Relaxed crystal structures

LuMnCoSi2 (P4/nmm), relaxed in r2SCAN:
{"group": "P4/nmm", "origin": 2, "cell": {"a": 3.812, "c": 9.994}, "sites": [["Lu", "2c", 0.25, 0.25, 0.7394], ["Mn", "2a", 0.75, 0.25, 0], ["Co", "2b", 0.75, 0.25, 0.5], ["Si", "2c", 0.25, 0.25, 0.1398], ["Si", "2c", 0.25, 0.25, 0.3818]]}

LuMnCoSi2 (P4/nmm), relaxed in PBEsol:
{"group": "P4/nmm", "origin": 2, "cell": {"a": 3.787, "c": 9.887}, "sites": [["Lu", "2c", 0.25, 0.25, 0.7427], ["Mn", "2a", 0.75, 0.25, 0], ["Co", "2b", 0.75, 0.25, 0.5], ["Si", "2c", 0.25, 0.25, 0.1362], ["Si", "2c", 0.25, 0.25, 0.3801]]}

ScMnCoSi2 (P4/nmm), relaxed in r2SCAN:
{"group": "P4/nmm", "origin": 2, "cell": {"a": 3.754, "c": 9.953}, "sites": [["Sc", "2c", 0.25, 0.25, 0.7382], ["Mn", "2a", 0.75, 0.25, 0], ["Co", "2b", 0.75, 0.25, 0.5], ["Si", "2c", 0.25, 0.25, 0.1427], ["Si", "2c", 0.25, 0.25, 0.3801]]}

LuCrCoSi2 (P4/nmm), relaxed in r2SCAN:
{"group": "P4/nmm", "origin": 2, "cell": {"a": 3.837, "c": 10.185}, "sites": [["Lu", "2c", 0.25, 0.25, 0.7339], ["Cr", "2a", 0.75, 0.25, 0], ["Co", "2b", 0.75, 0.25, 0.5], ["Si", "2c", 0.25, 0.25, 0.1504], ["Si", "2c", 0.25, 0.25, 0.3847]]}

ErCrCoSi2 (P4/nmm), relaxed in r2SCAN:
{"group": "P4/nmm", "origin": 2, "cell": {"a": 3.87, "c": 10.208}, "sites": [["Er", "2c", 0.25, 0.25, 0.7339], ["Cr", "2a", 0.75, 0.25, 0], ["Co", "2b", 0.75, 0.25, 0.5], ["Si", "2c", 0.25, 0.25, 0.1496], ["Si", "2c", 0.25, 0.25, 0.3859]]}

HoCrCoSi2 (P4/nmm), relaxed in r2SCAN:
{"group": "P4/nmm", "origin": 2, "cell": {"a": 3.881, "c": 10.224}, "sites": [["Ho", "2c", 0.25, 0.25, 0.7341], ["Cr", "2a", 0.75, 0.25, 0], ["Co", "2b", 0.75, 0.25, 0.5], ["Si", "2c", 0.25, 0.25, 0.1494], ["Si", "2c", 0.25, 0.25, 0.3862]]}

HoCr2Si2 (I4/mmm), relaxed in r2SCAN:
{"group": "I4/mmm", "cell": {"a": 3.957, "c": 10.677}, "sites": [["Ho", "2a", 0, 0, 0], ["Cr", "4d", 0, 0.5, 0.25], ["Si", "4e", 0, 0, 0.389]]}

ErCrCoSi2 (P4/nmm), relaxed in PBEsol:
{"group": "P4/nmm", "origin": 2, "cell": {"a": 3.806, "c": 10.117}, "sites": [["Er", "2c", 0.25, 0.25, 0.7372], ["Cr", "2a", 0.75, 0.25, 0], ["Co", "2b", 0.75, 0.25, 0.5], ["Si", "2c", 0.25, 0.25, 0.1435], ["Si", "2c", 0.25, 0.25, 0.3835]]}

ErCrCoSi2 (P4/mmm), relaxed in r2SCAN:
{"group": "P4/mmm", "cell": {"a": 3.878, "c": 20.359}, "sites": [["Er", "1a", 0, 0, 0], ["Er", "1b", 0, 0, 0.5], ["Er", "2h", 0.5, 0.5, 0.2655], ["Cr", "4i", 0, 0.5, 0.1322], ["Co", "4i", 0, 0.5, 0.3824], ["Si", "2h", 0.5, 0.5, 0.058], ["Si", "2g", 0, 0, 0.2069], ["Si", "2g", 0, 0, 0.3255], ["Si", "2h", 0.5, 0.5, 0.4396]]}

ErCrCoSi2 (P4/nmm), relaxed in r2SCAN:
{"group": "P4/nmm", "origin": 2, "cell": {"a": 3.924, "c": 10.061}, "sites": [["Er", "2c", 0.25, 0.25, 0.7308], ["Cr", "2a", 0.75, 0.25, 0], ["Si", "2b", 0.75, 0.25, 0.5], ["Si", "2c", 0.25, 0.25, 0.1603], ["Co", "2c", 0.25, 0.25, 0.3835]]}

ErCrCoSi2 (Cmme), relaxed in r2SCAN:
{"group": "Cmme", "cell": {"a": 10.006, "b": 5.563, "c": 5.56}, "sites": [["Er", "4g", 0, 0.25, 0.2473], ["Cr", "4a", 0.25, 0, 0], ["Co", "4b", 0.25, 0, 0.5], ["Si", "8n", 0.3793, 0.25, 0.2746]]}
